Relaxed crystal structures

Rb2Ni3Te4 (Fmmm), relaxed in r2SCAN:
{"group": "Fmmm", "cell": {"a": 6.562, "b": 11.349, "c": 14.388}, "sites": [["Rb", "8i", 0, 0, 0.3566], ["Ni", "4a", 0, 0, 0], ["Ni", "8e", 0.25, 0.25, 0], ["Te", "16m", 0, 0.1661, 0.1139]]}

Rb2Pd3Te4 (R-3m), relaxed in r2SCAN:
{"group": "R-3m", "cell": {"a": 6.814, "c": 22.97}, "sites": [["Rb", "6c", 0, 0, 0.0896], ["Pd", "9e", 0.5, 0, 0], ["Te", "6c", 0, 0, 0.2572], ["Te", "6c", 0, 0, 0.4098]]}

Na2Pd3S4 (Immm), relaxed in r2SCAN:
{"group": "Immm", "cell": {"a": 3.516, "b": 6.419, "c": 14.826}, "sites": [["Na", "4j", 0.5, 0, 0.2172], ["Pd", "2a", 0, 0, 0], ["Pd", "4i", 0, 0, 0.399], ["S", "8l", 0, 0.2573, 0.1137]]}

Na2Ni3S4 (Immm), relaxed in r2SCAN:
{"group": "Immm", "cell": {"a": 3.321, "b": 6.093, "c": 14.581}, "sites": [["Na", "4j", 0.5, 0, 0.2193], ["Ni", "2a", 0, 0, 0], ["Ni", "4i", 0, 0, 0.4051], ["S", "8l", 0, 0.2613, 0.1079]]}

Na2Ni3Se4 (Immm), relaxed in r2SCAN:
{"group": "Immm", "cell": {"a": 3.493, "b": 6.437, "c": 15.254}, "sites": [["Na", "4j", 0.5, 0, 0.2221], ["Ni", "2a", 0, 0, 0], ["Ni", "4i", 0, 0, 0.4059], ["Se", "8l", 0, 0.2601, 0.1087]]}

Na2Pd3Se4 (Immm), relaxed in r2SCAN:
{"group": "Immm", "cell": {"a": 3.673, "b": 6.751, "c": 15.438}, "sites": [["Na", "4j", 0.5, 0, 0.2204], ["Pd", "2a", 0, 0, 0], ["Pd", "4i", 0, 0, 0.4005], ["Se", "8l", 0, 0.2566, 0.1142]]}
